Relaxed structures: Sn3S2Te4

A uniaxial stress strained Sn3S2Te4 along [11-20]. Positive strain is tensile. Indices refer to the conventional cell of the ordered crystal (P3m1). The atoms and the rest of the lattice relaxed, so that the only stress is the imposed one.

Sn3S2Te4 (P3m1), relaxed in rev-vdW-DF2 (Quantum ESPRESSO):
{"group": "P3m1", "cell": {"a": 3.982, "c": 18.789}, "sites": [["S", "1a", 0, 0, 0.0653], ["S", "1a", 0, 0, 0.7437], ["Sn", "1b", "1/3", "2/3", 0.3086], ["Sn", "1b", "1/3", "2/3", 0.6679], ["Sn", "1b", "1/3", "2/3", 0.9887], ["Te", "1a", 0, 0, 0.4083], ["Te", "1c", "2/3", "1/3", 0.211], ["Te", "1c", "2/3", "1/3", 0.5702], ["Te", "1c", "2/3", "1/3", 0.8925]]}

Sn3S2Te4 (P3m1), +1.5% uniaxial strain along [11-20], relaxed in rev-vdW-DF2 (Quantum ESPRESSO):
{"group": "Cm", "cell": {"a": 6.89, "b": 4.042, "c": 18.493, "beta": 90.34}, "sites": [["S", "2a", 0.166, 0.5, 0.7455], ["S", "2a", 0.1692, 0.5, 0.0658], ["Sn", "2a", 0, 0, 0.9881], ["Sn", "2a", 0.0006, 0, 0.3081], ["Sn", "2a", 0.4976, 0.5, 0.6688], ["Te", "2a", 0.1663, 0.5, 0.4088], ["Te", "2a", 0.3312, 0, 0.5702], ["Te", "2a", 0.3342, 0, 0.8915], ["Te", "2a", 0.3349, 0, 0.2095]]}

Sn3S2Te4 (P3m1), +1.5% uniaxial strain along [11-20], relaxed in r2SCAN+D3(BJ) (VASP):
{"group": "Cm", "cell": {"a": 6.829, "b": 4.021, "c": 19.214, "beta": 90.13}, "sites": [["S", "2a", 0.1658, 0.5, 0.7402], ["S", "2a", 0.1699, 0.5, 0.061], ["Sn", "2a", 0.0003, 0, 0.3086], ["Sn", "2a", 0.0004, 0, 0.9881], ["Sn", "2a", 0.4968, 0.5, 0.6679], ["Te", "2a", 0.1648, 0.5, 0.403], ["Te", "2a", 0.3313, 0, 0.5756], ["Te", "2a", 0.335, 0, 0.8965], ["Te", "2a", 0.3357, 0, 0.2153]]}

Sn3S2Te4 (P3m1), +3% uniaxial strain along [11-20], relaxed in rev-vdW-DF2 (Quantum ESPRESSO):
{"group": "Cm", "cell": {"a": 6.893, "b": 4.101, "c": 18.117, "beta": 90.73}, "sites": [["S", "2a", 0.1641, 0.5, 0.7471], ["S", "2a", 0.1732, 0.5, 0.0669], ["Sn", "2a", 0.0014, 0, 0.3079], ["Sn", "2a", 0.0017, 0, 0.9879], ["Sn", "2a", 0.4941, 0.5, 0.669], ["Te", "2a", 0.1662, 0.5, 0.4102], ["Te", "2a", 0.3274, 0, 0.569], ["Te", "2a", 0.3355, 0, 0.8902], ["Te", "2a", 0.3364, 0, 0.2081]]}

Sn3S2Te4 (P3m1), +3% uniaxial strain along [11-20], relaxed in r2SCAN+D3(BJ) (VASP):
{"group": "Cm", "cell": {"a": 6.796, "b": 4.081, "c": 19.1, "beta": 90.27}, "sites": [["S", "2a", 0.1641, 0.5, 0.7407], ["S", "2a", 0.1734, 0.5, 0.061], ["Sn", "2a", 0.0012, 0, 0.3084], ["Sn", "2a", 0.0013, 0, 0.988], ["Sn", "2a", 0.493, 0.5, 0.6682], ["Te", "2a", 0.1637, 0.5, 0.4029], ["Te", "2a", 0.3283, 0, 0.5758], ["Te", "2a", 0.3366, 0, 0.8964], ["Te", "2a", 0.3384, 0, 0.2149]]}

Sn3S2Te4 (P3m1), +4.5% uniaxial strain along [11-20], relaxed in rev-vdW-DF2 (Quantum ESPRESSO):
{"group": "Cm", "cell": {"a": 7.121, "b": 4.161, "c": 17.089, "beta": 94.64}, "sites": [["S", "2a", 0.1376, 0.5, 0.7458], ["S", "2a", 0.1874, 0.5, 0.0744], ["Sn", "2a", 0.0001, 0, 0.9901], ["Sn", "2a", 0.0315, 0, 0.3084], ["Sn", "2a", 0.4734, 0.5, 0.6668], ["Te", "2a", 0.2039, 0.5, 0.4225], ["Te", "2a", 0.2935, 0, 0.5536], ["Te", "2a", 0.3149, 0, 0.8883], ["Te", "2a", 0.3577, 0, 0.2064]]}

Sn3S2Te4 (P3m1), +4.5% uniaxial strain along [11-20], other dimensions held, relaxed in rev-vdW-DF2 (Quantum ESPRESSO):
{"group": "Cm", "cell": {"a": 6.897, "b": 4.161, "c": 18.786, "beta": 90.0}, "sites": [["S", "2a", 0.1604, 0.5, 0.7461], ["S", "2a", 0.1747, 0.5, 0.0629], ["Sn", "2a", 0.0023, 0, 0.3059], ["Sn", "2a", 0.0023, 0, 0.9874], ["Sn", "2a", 0.4897, 0.5, 0.6712], ["Te", "2a", 0.1631, 0.5, 0.4032], ["Te", "2a", 0.3267, 0, 0.5763], ["Te", "2a", 0.3392, 0, 0.8935], ["Te", "2a", 0.3416, 0, 0.21]]}

Sn3S2Te4 (P3m1), +4.5% uniaxial strain along [11-20], other dimensions held, relaxed in r2SCAN+D3(BJ) (VASP):
{"group": "Cm", "cell": {"a": 6.862, "b": 4.14, "c": 19.326, "beta": 90.0}, "sites": [["S", "2a", 0.1629, 0.5, 0.7396], ["S", "2a", 0.1742, 0.5, 0.0593], ["Sn", "2a", 0.0008, 0, 0.9877], ["Sn", "2a", 0.0023, 0, 0.308], ["Sn", "2a", 0.4908, 0.5, 0.6685], ["Te", "2a", 0.1639, 0.5, 0.4008], ["Te", "2a", 0.3273, 0, 0.578], ["Te", "2a", 0.3371, 0, 0.898], ["Te", "2a", 0.3407, 0, 0.2163]]}
